Relaxed structures: P3121 BaZnO2(0001) on C2/m As2Te3(100)

4 cells of BaZnO2(0001) on 3 of As2Te3(100), with [1-100] along [001]; the film is strained by +2.9% and −1.3% in the plane and −0.7% along its normal. The learned potential PET-MAD placed the film on the substrate, for up to three pairs of terminations. DFT then relaxed up to 6 Å on each side of the interface, with the rest of the substrate held and the rest of the film rigid, and the same atoms of each slab alone.

The interface (48 As, 36 Ba, 72 O, 72 Te and 36 Zn atoms), relaxed in r2SCAN+rVV10:
264
Lattice="0 10.0225 0 -12.0649 0 0 0 0 64" pbc="T T F"
Te -10.056 5.13 7.369
Te -6.034 5.13 7.369
Te -2.013 5.13 7.369
As -8.044 6.503 8.568
As -4.022 6.503 8.568
As -0.001 6.503 8.568
Te -8.052 1.828 8.783
Te -4.03 1.828 8.783
Te -0.009 1.828 8.783
As -10.063 3.485 9.909
As -6.042 3.485 9.909
As -2.02 3.485 9.909
Te -10.061 8.779 10.216
Te -6.039 8.779 10.216
Te -2.018 8.779 10.216
Te -8.046 5.363 10.933
Te -4.024 5.363 10.933
Te -0.003 5.363 10.933
As -8.053 0.605 11.244
As -4.031 0.605 11.244
As -0.009 0.605 11.244
Te -10.061 2.265 12.364
Te -6.039 2.265 12.364
Te -2.018 2.265 12.364
As -10.054 7.554 12.539
As -6.032 7.554 12.539
As -2.011 7.554 12.539
Te -8.043 8.959 13.746
Te -4.022 8.959 13.746
Te 0 8.959 13.746
Te -8.043 4.615 14.738
Te -4.022 4.615 14.738
Te 0 4.615 14.738
As -10.054 6.02 15.945
As -6.032 6.02 15.945
As -2.011 6.02 15.945
Te -10.054 1.298 16.121
Te -6.032 1.298 16.121
Te -2.011 1.298 16.121
As -8.043 2.949 17.23
As -4.022 2.949 17.23
As 0 2.949 17.23
Te -8.043 8.182 17.5
Te -4.022 8.182 17.5
Te 0 8.182 17.5
Te -10.054 4.8 18.287
Te -6.032 4.8 18.287
Te -2.011 4.8 18.287
As -10.054 0.011 18.557
As -6.032 0.011 18.557
As -2.011 0.011 18.557
Te -8.043 1.662 19.666
Te -4.022 1.662 19.666
Te 0 1.662 19.666
As -8.043 6.962 19.842
As -4.022 6.962 19.842
As 0 6.962 19.842
Te -10.054 8.367 21.049
Te -6.032 8.367 21.049
Te -2.011 8.367 21.049
Te -10.054 4.023 22.04
Te -6.032 4.023 22.04
Te -2.011 4.023 22.04
As -8.043 5.428 23.247
As -4.022 5.428 23.247
As 0 5.428 23.247
Te -8.043 0.706 23.423
Te -4.022 0.706 23.423
Te 0 0.706 23.423
As -10.054 2.357 24.532
As -6.032 2.357 24.532
As -2.011 2.357 24.532
Te -10.054 7.59 24.802
Te -6.032 7.59 24.802
Te -2.011 7.59 24.802
Te -8.043 4.208 25.59
Te -4.022 4.208 25.59
Te 0 4.208 25.59
As -8.043 9.442 25.86
As -4.022 9.442 25.86
As 0 9.442 25.86
Te -10.054 1.07 26.969
Te -6.032 1.07 26.969
Te -2.011 1.07 26.969
As -10.054 6.37 27.145
As -6.032 6.37 27.145
As -2.011 6.37 27.145
Te -8.043 7.775 28.352
Te -4.022 7.775 28.352
Te 0 7.775 28.352
Te -8.043 3.431 29.343
Te -4.022 3.431 29.343
Te 0 3.431 29.343
As -10.037 4.784 30.62
As -6.029 4.787 30.56
As -2.037 4.823 30.567
Te -10.054 0.036 30.713
Te -6.024 0.113 30.653
Te -2.012 0.088 30.667
As -8.039 1.676 31.848
As -4.018 1.675 31.845
As -0.021 1.739 31.829
Te -3.984 6.91 32.045
Te -8.072 6.924 32.08
Te -0.032 6.894 32.229
Te -10.069 3.491 32.939
Te -6.019 3.546 32.895
Te -2.001 3.509 32.873
As -10.172 8.648 32.977
As -1.911 8.736 32.996
As -6.016 8.94 33.099
Te -8.027 0.356 34.219
Te -0.009 0.41 34.253
Te -4.064 0.468 34.278
As -4.048 5.853 34.441
As -7.975 5.849 34.454
As -0.102 5.592 35.308
Te -6.007 7.32 35.609
Te -2.146 7.37 35.659
Te -9.962 7.136 35.863
Ba -2.085 2.762 36.554
Ba -8.088 2.934 36.587
O -9.144 0.605 36.99
O -0.233 4.861 36.971
O -3.184 0.595 37.105
O -6.455 4.4 37.655
Zn -7.799 9.88 37.914
Zn -10.651 5.151 37.971
Zn -1.782 9.883 37.958
Zn -4.787 4.996 38.073
O -3.343 3.792 38.449
O -9.614 3.676 38.532
O -6.721 8.687 38.758
O -0.688 8.684 38.769
Ba -10.739 1.171 38.863
Ba -4.833 1.325 38.894
Ba -7.74 6.253 38.939
O -1.233 1.61 39.019
Ba -1.77 6.264 38.99
O -7.403 1.487 39.156
O -4.362 6.44 39.29
O -10.485 6.407 39.378
Zn -8.239 3.013 39.927
Zn -2.191 3.007 39.923
Zn -5.244 8.026 39.91
Zn -11.335 8.002 39.981
O -4.366 9.498 40.798
O -1.359 4.45 40.892
O -7.444 4.456 40.913
O -10.397 9.437 40.852
Ba -1.71 9.792 41.146
Ba -10.768 4.622 41.227
Ba -4.776 4.697 41.235
Ba -7.739 9.731 41.158
O -9.573 2.314 41.335
O -3.561 2.345 41.29
O -6.543 7.36 41.39
O -0.619 7.43 41.425
Zn -10.525 0.9 42.205
Zn -4.498 0.91 42.196
Zn -1.477 5.941 42.238
Zn -7.527 5.958 42.23
O -6.227 0.875 43.076
O -0.195 0.875 43.076
O -9.243 5.886 43.076
O -3.211 5.886 43.076
Ba -7.846 3.005 43.338
Ba -1.814 3.005 43.338
Ba -10.862 8.016 43.338
Ba -4.83 8.016 43.338
O -9.245 0.123 43.598
O -3.212 0.123 43.598
O -6.229 5.134 43.598
O -0.196 5.134 43.598
Zn -7.521 0.071 44.446
Zn -1.489 0.071 44.446
Zn -10.537 5.082 44.446
Zn -4.505 5.082 44.446
O -9.627 3.613 45.272
O -3.595 3.613 45.272
O -6.611 8.624 45.272
O -0.579 8.624 45.272
Ba -10.798 1.278 45.544
Ba -4.766 1.278 45.544
Ba -7.782 6.289 45.544
Ba -1.75 6.289 45.544
O -7.42 1.517 45.838
O -1.388 1.517 45.838
O -10.436 6.529 45.838
O -4.404 6.529 45.838
Zn -8.307 3.005 46.664
Zn -2.275 3.005 46.664
Zn -11.323 8.016 46.664
Zn -5.291 8.016 46.664
O -7.419 4.496 47.487
O -1.386 4.496 47.487
O -10.435 9.507 47.487
O -4.402 9.507 47.487
Ba -10.796 4.736 47.784
Ba -4.764 4.736 47.784
Ba -7.78 9.747 47.784
Ba -1.747 9.747 47.784
O -9.622 2.397 48.06
O -3.59 2.397 48.06
O -6.606 7.409 48.06
O -0.574 7.409 48.06
Zn -10.536 0.928 48.883
Zn -4.504 0.928 48.883
Zn -7.52 5.939 48.883
Zn -1.488 5.939 48.883
O -6.227 0.875 49.732
O -0.195 0.875 49.732
O -9.243 5.886 49.732
O -3.211 5.886 49.732
Ba -7.846 3.005 49.993
Ba -1.814 3.005 49.993
Ba -10.862 8.016 49.993
Ba -4.83 8.016 49.993
O -9.245 0.123 50.253
O -3.212 0.123 50.253
O -6.229 5.134 50.253
O -0.196 5.134 50.253
Zn -7.521 0.071 51.101
Zn -1.489 0.071 51.101
Zn -10.537 5.082 51.101
Zn -4.505 5.082 51.101
O -9.622 3.615 51.902
O -3.589 3.615 51.902
O -6.566 8.692 51.99
O -0.533 8.692 51.99
Ba -7.783 6.356 52.098
Ba -1.751 6.356 52.098
Ba -10.772 1.268 52.172
Ba -4.74 1.268 52.172
O -10.438 6.547 52.443
O -4.406 6.547 52.443
O -7.403 1.566 52.484
O -1.371 1.566 52.484
Zn -8.32 3.028 53.37
Zn -2.287 3.028 53.37
Zn -11.277 7.995 53.37
Zn -5.245 7.995 53.37
O -7.458 4.592 54.047
O -1.426 4.592 54.047
O -10.332 9.406 54.237
O -4.299 9.406 54.237
Ba -10.855 4.725 54.435
Ba -4.823 4.725 54.435
Ba -7.783 9.828 54.443
Ba -1.75 9.828 54.443
O -9.758 2.296 54.556
O -3.726 2.296 54.556
O -6.561 7.289 54.773
O -0.529 7.289 54.773
Zn -7.947 6.047 55.216
Zn -1.914 6.047 55.216
Zn -10.845 1.113 55.387
Zn -4.812 1.113 55.387
O -9.553 6.334 55.987
O -3.521 6.334 55.987
O -6.134 0.355 56.318
O -0.101 0.355 56.318
Ba -11.124 8.104 56.633
Ba -5.092 8.104 56.633

The strained slab of P3121 BaZnO2(0001) alone (36 Ba, 72 O and 36 Zn atoms), relaxed in r2SCAN+rVV10:
144
Lattice="0 10.0225 0 -12.0649 0 0 0 0 33.6" pbc="T T F"
Ba -8.084 2.906 6.824
Ba -2.05 2.908 6.825
O -9.145 0.636 7.133
O -3.114 0.637 7.135
O -6.552 4.7 7.477
O -0.52 4.705 7.477
Zn -7.819 9.911 8.073
Zn -1.786 9.912 8.073
Zn -10.96 4.95 8.238
Zn -4.928 4.951 8.238
O -9.578 3.711 8.669
O -3.546 3.712 8.671
O -6.744 8.721 8.915
O -0.709 8.724 8.915
Ba -10.788 1.195 9.027
Ba -4.757 1.197 9.028
Ba -7.844 6.295 9.041
Ba -1.812 6.298 9.042
O -7.323 1.603 9.219
O -1.287 1.607 9.217
O -10.482 6.402 9.429
O -4.45 6.403 9.428
Zn -8.259 3.03 10.091
Zn -2.226 3.03 10.091
Zn -11.329 7.985 10.089
Zn -5.297 7.986 10.088
O -7.431 4.49 11.018
O -1.399 4.49 11.018
O -10.401 9.449 10.965
O -4.369 9.449 10.964
Ba -7.737 9.771 11.295
Ba -1.704 9.773 11.295
Ba -10.795 4.672 11.383
Ba -4.762 4.673 11.383
O -9.587 2.326 11.465
O -3.554 2.325 11.464
O -6.599 7.417 11.564
O -0.568 7.417 11.563
Zn -10.53 0.897 12.346
Zn -4.498 0.897 12.346
Zn -7.529 5.962 12.364
Zn -1.496 5.962 12.364
O -6.231 0.881 13.22
O -0.199 0.881 13.22
O -9.247 5.892 13.22
O -3.215 5.892 13.22
Ba -7.851 3.01 13.481
Ba -1.818 3.01 13.481
Ba -10.867 8.022 13.481
Ba -4.834 8.022 13.481
O -9.249 0.129 13.741
O -3.217 0.129 13.741
O -6.233 5.14 13.741
O -0.2 5.14 13.741
Zn -7.525 0.076 14.589
Zn -1.493 0.076 14.589
Zn -10.542 5.088 14.589
Zn -4.509 5.088 14.589
O -9.632 3.619 15.415
O -3.599 3.619 15.415
O -6.615 8.63 15.415
O -0.583 8.63 15.415
Ba -10.803 1.284 15.688
Ba -4.77 1.284 15.688
Ba -7.786 6.295 15.688
Ba -1.754 6.295 15.688
O -7.424 1.523 15.981
O -1.392 1.523 15.981
O -10.441 6.534 15.981
O -4.408 6.534 15.981
Zn -8.312 3.011 16.807
Zn -2.279 3.011 16.807
Zn -11.328 8.022 16.807
Zn -5.295 8.022 16.807
O -7.423 4.502 17.63
O -1.391 4.502 17.63
O -10.439 9.513 17.63
O -4.407 9.513 17.63
Ba -10.8 4.742 17.927
Ba -4.768 4.742 17.927
Ba -7.784 9.753 17.927
Ba -1.752 9.753 17.927
O -9.627 2.403 18.203
O -3.594 2.403 18.203
O -6.61 7.414 18.203
O -0.578 7.414 18.203
Zn -10.541 0.933 19.026
Zn -4.508 0.933 19.026
Zn -7.524 5.945 19.026
Zn -1.492 5.945 19.026
O -6.231 0.881 19.875
O -0.199 0.881 19.875
O -9.247 5.892 19.875
O -3.215 5.892 19.875
Ba -7.851 3.01 20.137
Ba -1.818 3.01 20.137
Ba -10.867 8.022 20.137
Ba -4.834 8.022 20.137
O -9.249 0.129 20.396
O -3.217 0.129 20.396
O -6.233 5.14 20.396
O -0.2 5.14 20.396
Zn -7.525 0.076 21.244
Zn -1.493 0.076 21.244
Zn -10.542 5.088 21.244
Zn -4.509 5.088 21.244
O -9.626 3.621 22.045
O -3.593 3.621 22.045
O -6.57 8.697 22.134
O -0.538 8.697 22.134
Ba -7.788 6.362 22.242
Ba -1.755 6.362 22.242
Ba -10.777 1.274 22.316
Ba -4.744 1.274 22.316
O -7.407 1.572 22.628
O -1.375 1.572 22.628
O -10.443 6.553 22.587
O -4.41 6.553 22.587
Zn -8.324 3.033 23.513
Zn -2.292 3.033 23.513
Zn -11.281 8.001 23.513
Zn -5.249 8.001 23.513
O -7.462 4.598 24.19
O -1.43 4.598 24.19
O -10.336 9.411 24.38
O -4.303 9.411 24.38
Ba -10.86 4.731 24.579
Ba -4.827 4.731 24.579
Ba -7.787 9.834 24.586
Ba -1.755 9.834 24.586
O -9.763 2.302 24.699
O -3.73 2.302 24.699
O -6.566 7.295 24.916
O -0.533 7.295 24.916
Zn -7.951 6.053 25.359
Zn -1.919 6.053 25.359
Zn -10.849 1.119 25.531
Zn -4.817 1.119 25.531
O -9.558 6.34 26.131
O -3.525 6.34 26.131
O -6.138 0.361 26.461
O -0.105 0.361 26.461
Ba -11.129 8.11 26.776
Ba -5.096 8.11 26.776

The interface (48 As, 36 Ba, 72 O, 72 Te and 36 Zn atoms), relaxed in r2SCAN+rVV10:
264
Lattice="0 10.0225 0 -12.0649 0 0 0 0 64" pbc="T T F"
Te -10.056 5.13 7.768
Te -6.034 5.13 7.768
Te -2.013 5.13 7.768
As -8.044 6.503 8.967
As -4.022 6.503 8.967
As -0.001 6.503 8.967
Te -8.052 1.828 9.181
Te -4.03 1.828 9.181
Te -0.009 1.828 9.181
As -10.063 3.485 10.307
As -6.042 3.485 10.307
As -2.02 3.485 10.307
Te -10.061 8.779 10.615
Te -6.039 8.779 10.615
Te -2.018 8.779 10.615
Te -8.046 5.363 11.332
Te -4.024 5.363 11.332
Te -0.003 5.363 11.332
As -8.053 0.605 11.643
As -4.031 0.605 11.643
As -0.009 0.605 11.643
Te -10.061 2.265 12.762
Te -6.039 2.265 12.762
Te -2.018 2.265 12.762
As -10.054 7.554 12.938
As -6.032 7.554 12.938
As -2.011 7.554 12.938
Te -8.043 8.959 14.145
Te -4.022 8.959 14.145
Te 0 8.959 14.145
Te -8.043 4.615 15.136
Te -4.022 4.615 15.136
Te 0 4.615 15.136
As -10.054 6.02 16.343
As -6.032 6.02 16.343
As -2.011 6.02 16.343
Te -10.054 1.298 16.519
Te -6.032 1.298 16.519
Te -2.011 1.298 16.519
As -8.043 2.949 17.628
As -4.022 2.949 17.628
As 0 2.949 17.628
Te -8.043 8.182 17.898
Te -4.022 8.182 17.898
Te 0 8.182 17.898
Te -10.054 4.8 18.686
Te -6.032 4.8 18.686
Te -2.011 4.8 18.686
As -10.054 0.011 18.956
As -6.032 0.011 18.956
As -2.011 0.011 18.956
Te -8.043 1.662 20.065
Te -4.022 1.662 20.065
Te 0 1.662 20.065
As -8.043 6.962 20.24
As -4.022 6.962 20.24
As 0 6.962 20.24
Te -10.054 8.367 21.448
Te -6.032 8.367 21.448
Te -2.011 8.367 21.448
Te -10.054 4.023 22.439
Te -6.032 4.023 22.439
Te -2.011 4.023 22.439
As -8.043 5.428 23.646
As -4.022 5.428 23.646
As 0 5.428 23.646
Te -8.043 0.706 23.822
Te -4.022 0.706 23.822
Te 0 0.706 23.822
As -10.054 2.357 24.931
As -6.032 2.357 24.931
As -2.011 2.357 24.931
Te -10.054 7.59 25.201
Te -6.032 7.59 25.201
Te -2.011 7.59 25.201
Te -8.043 4.208 25.988
Te -4.022 4.208 25.988
Te 0 4.208 25.988
As -8.043 9.442 26.258
As -4.022 9.442 26.258
As 0 9.442 26.258
Te -10.054 1.07 27.367
Te -6.032 1.07 27.367
Te -2.011 1.07 27.367
As -10.054 6.37 27.543
As -6.032 6.37 27.543
As -2.011 6.37 27.543
Te -8.043 7.775 28.75
Te -4.022 7.775 28.75
Te 0 7.775 28.75
Te -8.043 3.431 29.742
Te -4.022 3.431 29.742
Te 0 3.431 29.742
Te -10.06 0.099 30.971
Te -2.017 0.09 30.977
As -2.029 4.694 31.037
As -10.024 4.803 31.01
As -6.021 4.75 31.034
Te -5.995 0.029 31.13
As -0.003 1.512 32.047
As -4.062 1.558 32.148
As -7.977 1.596 32.224
Te -0.026 6.903 32.156
Te -7.986 6.96 32.335
Te -4.055 6.865 32.38
As -9.993 8.506 33.3
Te -6.018 3.425 33.376
Te -10.043 3.506 33.374
As -1.99 8.753 33.557
As -6.072 8.562 33.707
Te -2.1 3.553 33.873
As -0.162 5.434 34.34
Te -8.089 0.279 34.644
Te -0.017 0.305 34.599
As -3.855 5.494 34.58
Te -3.975 0.314 34.666
As -8.173 4.963 34.899
Te -10.184 6.913 35.573
Te -1.853 7.034 35.718
O -2.166 3.555 36.017
Te -6.028 7.184 36.112
O -8.273 3.939 36.342
Zn -0.786 3.289 37.225
Zn -6.801 3.456 37.421
Zn -3.985 8.207 37.402
Zn -9.61 8.428 37.453
O -5.858 2.028 38.103
Ba -3.781 4.452 38.142
O -11.976 1.939 38.15
Ba -1.009 9.659 38.311
Ba -9.978 4.66 38.393
O -3.051 6.88 38.385
O -8.876 6.993 38.419
Ba -6.892 9.737 38.426
O -3.672 9.712 38.541
O -0.556 4.732 38.562
O -9.533 9.849 38.62
O -6.372 4.795 38.736
Zn -10.496 1.336 39.316
Zn -4.408 1.302 39.31
Zn -1.408 6.279 39.334
Zn -7.33 6.319 39.373
O -0.505 7.795 40.145
O -3.472 2.719 40.191
O -9.543 2.757 40.208
O -6.494 7.806 40.265
Ba -6.867 3.026 40.625
Ba -0.845 3.013 40.59
Ba -3.88 7.904 40.641
Ba -9.888 7.981 40.641
O -11.747 0.619 40.779
O -5.711 0.655 40.782
O -8.668 5.606 40.859
O -2.573 5.574 40.874
Zn -3.618 4.17 41.616
Zn -0.604 9.187 41.617
Zn -9.643 4.18 41.655
Zn -6.614 9.215 41.661
O -11.369 4.131 42.503
O -5.337 4.131 42.503
O -8.353 9.142 42.503
O -2.321 9.142 42.503
Ba -9.973 1.25 42.765
Ba -3.94 1.25 42.765
Ba -6.956 6.261 42.765
Ba -0.924 6.261 42.765
O -8.355 3.379 43.025
O -2.322 3.379 43.025
O -11.371 8.39 43.025
O -5.339 8.39 43.025
Zn -6.631 3.327 43.873
Zn -0.599 3.327 43.873
Zn -9.647 8.338 43.873
Zn -3.615 8.338 43.873
O -11.754 1.858 44.699
O -5.721 1.858 44.699
O -8.737 6.869 44.699
O -2.705 6.869 44.699
Ba -9.908 4.534 44.971
Ba -3.876 4.534 44.971
Ba -6.892 9.545 44.971
Ba -0.86 9.545 44.971
O -6.53 4.774 45.265
O -0.497 4.774 45.265
O -9.546 9.785 45.265
O -3.514 9.785 45.265
Zn -10.434 1.25 46.091
Zn -4.401 1.25 46.091
Zn -7.417 6.261 46.091
Zn -1.385 6.261 46.091
O -9.545 2.741 46.914
O -3.513 2.741 46.914
O -6.529 7.752 46.914
O -0.496 7.752 46.914
Ba -6.89 2.981 47.211
Ba -0.857 2.981 47.211
Ba -9.906 7.992 47.211
Ba -3.874 7.992 47.211
O -11.748 0.642 47.487
O -5.716 0.642 47.487
O -8.732 5.654 47.487
O -2.7 5.654 47.487
Zn -9.646 4.184 48.31
Zn -3.614 4.184 48.31
Zn -6.63 9.195 48.31
Zn -0.598 9.195 48.31
O -11.369 4.131 49.159
O -5.337 4.131 49.159
O -8.353 9.142 49.159
O -2.321 9.142 49.159
Ba -9.973 1.25 49.42
Ba -3.94 1.25 49.42
Ba -6.956 6.261 49.42
Ba -0.924 6.261 49.42
O -8.355 3.379 49.68
O -2.322 3.379 49.68
O -11.371 8.39 49.68
O -5.339 8.39 49.68
Zn -6.631 3.327 50.528
Zn -0.599 3.327 50.528
Zn -9.647 8.338 50.528
Zn -3.615 8.338 50.528
O -11.716 1.904 51.364
O -5.684 1.904 51.364
O -8.739 6.893 51.405
O -2.706 6.893 51.405
Ba -9.928 4.581 51.523
Ba -3.896 4.581 51.523
Ba -6.846 9.562 51.659
Ba -0.813 9.562 51.659
O -9.489 9.863 51.825
O -3.456 9.863 51.825
O -6.547 4.783 51.901
O -0.515 4.783 51.901
Zn -10.305 1.313 52.75
Zn -4.273 1.313 52.75
Zn -7.423 6.238 52.79
Zn -1.391 6.238 52.79
O -9.499 2.892 53.509
O -3.466 2.892 53.509
O -6.501 7.699 53.609
O -0.468 7.699 53.609
Ba -6.894 2.9 53.831
Ba -0.861 2.9 53.831
Ba -9.828 8.129 53.905
Ba -3.796 8.129 53.905
O -11.596 0.635 54.064
O -5.564 0.635 54.064
O -8.578 5.636 54.374
O -2.545 5.636 54.374
Zn -9.909 4.367 54.726
Zn -3.877 4.367 54.726
Zn -6.67 9.281 54.938
Zn -0.638 9.281 54.938
O -8.423 9.855 55.204
O -2.39 9.855 55.204
O -11.498 4.224 55.608
O -5.465 4.224 55.608
Ba -6.616 6.379 56.028
Ba -0.584 6.379 56.028
Ba -10.284 0.824 56.239
Ba -4.251 0.824 56.239
O -11.395 8.582 56.185
O -5.363 8.582 56.185

The strained slab of P3121 BaZnO2(0001) alone (36 Ba, 72 O and 36 Zn atoms), relaxed in r2SCAN+rVV10:
144
Lattice="0 10.0225 0 -12.0649 0 0 0 0 32" pbc="T T F"
O -10.833 2.026 6.679
O -4.798 2.019 6.675
O -8.191 6.531 6.68
O -2.155 6.522 6.678
Zn -6.304 3.094 6.807
Zn -0.267 3.111 6.81
Zn -8.911 8.091 6.867
Zn -2.866 8.085 6.866
O -7.768 2.032 7.232
O -1.74 2.06 7.232
Ba -9.503 4.33 7.338
Ba -3.481 4.331 7.339
Ba -6.219 9.948 7.425
Ba -0.197 9.963 7.427
O -9.6 9.474 7.696
O -3.544 9.476 7.692
O -6.058 4.678 7.822
O -0.006 4.691 7.829
Zn -9.474 1.408 7.948
Zn -3.439 1.412 7.946
Zn -7.113 6.182 8.376
Zn -1.078 6.183 8.377
O -6.468 7.725 9.287
O -0.445 7.73 9.287
O -9.511 2.605 9.486
O -3.487 2.605 9.487
O -8.637 5.572 9.737
O -2.603 5.569 9.736
O -5.729 0.56 9.848
Ba -6.796 2.871 9.796
Ba -0.767 2.88 9.796
Ba -9.92 7.877 9.84
Ba -3.88 7.881 9.84
O -11.768 0.57 9.852
Zn -9.617 4.166 10.676
Zn -3.585 4.167 10.677
Zn -6.667 9.189 10.668
Zn -0.635 9.193 10.669
O -11.355 4.132 11.581
O -5.322 4.132 11.581
O -8.338 9.143 11.581
O -2.306 9.143 11.581
Ba -9.958 1.25 11.843
Ba -3.925 1.25 11.843
Ba -6.941 6.261 11.843
Ba -0.909 6.261 11.843
O -8.34 3.38 12.103
O -2.308 3.38 12.103
O -11.357 8.391 12.103
O -5.324 8.391 12.103
Zn -6.616 3.327 12.95
Zn -0.584 3.327 12.95
Zn -9.633 8.338 12.95
Zn -3.6 8.338 12.95
O -11.739 1.858 13.776
O -5.706 1.858 13.776
O -8.723 6.869 13.776
O -2.69 6.869 13.776
Ba -9.893 4.535 14.049
Ba -3.861 4.535 14.049
Ba -6.877 9.546 14.049
Ba -0.845 9.546 14.049
O -6.515 4.774 14.343
O -0.483 4.774 14.343
O -9.531 9.785 14.343
O -3.499 9.785 14.343
Zn -10.419 1.25 15.169
Zn -4.386 1.25 15.169
Zn -7.402 6.262 15.169
Zn -1.37 6.262 15.169
O -9.53 2.741 15.992
O -3.498 2.741 15.992
O -6.514 7.752 15.992
O -0.481 7.752 15.992
Ba -6.875 2.981 16.289
Ba -0.843 2.981 16.289
Ba -9.891 7.992 16.289
Ba -3.859 7.992 16.289
O -11.734 0.643 16.565
O -5.701 0.643 16.565
O -8.717 5.654 16.565
O -2.685 5.654 16.565
Zn -9.632 4.184 17.388
Zn -3.599 4.184 17.388
Zn -6.615 9.196 17.388
Zn -0.583 9.196 17.388
O -11.355 4.132 18.237
O -5.322 4.132 18.237
O -8.338 9.143 18.237
O -2.306 9.143 18.237
Ba -9.958 1.25 18.498
Ba -3.925 1.25 18.498
Ba -6.941 6.261 18.498
Ba -0.909 6.261 18.498
O -8.34 3.38 18.758
O -2.308 3.38 18.758
O -11.357 8.391 18.758
O -5.324 8.391 18.758
Zn -6.616 3.327 19.606
Zn -0.584 3.327 19.606
Zn -9.633 8.338 19.606
Zn -3.6 8.338 19.606
O -11.702 1.904 20.442
O -5.669 1.904 20.442
O -8.724 6.893 20.483
O -2.691 6.893 20.483
Ba -9.913 4.581 20.6
Ba -3.881 4.581 20.6
Ba -6.831 9.562 20.737
Ba -0.798 9.562 20.737
O -9.474 9.864 20.903
O -3.441 9.864 20.903
O -6.533 4.784 20.979
O -0.5 4.784 20.979
Zn -10.29 1.313 21.828
Zn -4.258 1.313 21.828
Zn -7.409 6.239 21.868
Zn -1.376 6.239 21.868
O -9.484 2.892 22.587
O -3.452 2.892 22.587
O -6.486 7.7 22.687
O -0.454 7.7 22.687
Ba -6.879 2.901 22.909
Ba -0.846 2.901 22.909
Ba -9.813 8.13 22.983
Ba -3.781 8.13 22.983
O -11.581 0.636 23.142
O -5.549 0.636 23.142
O -8.563 5.636 23.452
O -2.531 5.636 23.452
Zn -9.895 4.367 23.804
Zn -3.862 4.367 23.804
Zn -6.655 9.281 24.016
Zn -0.623 9.281 24.016
O -8.408 9.855 24.282
O -2.376 9.855 24.282
O -11.483 4.224 24.686
O -5.45 4.224 24.686
Ba -6.601 6.379 25.106
Ba -0.569 6.379 25.106
Ba -10.269 0.824 25.317
Ba -4.237 0.824 25.317
O -11.38 8.583 25.263
O -5.348 8.583 25.263
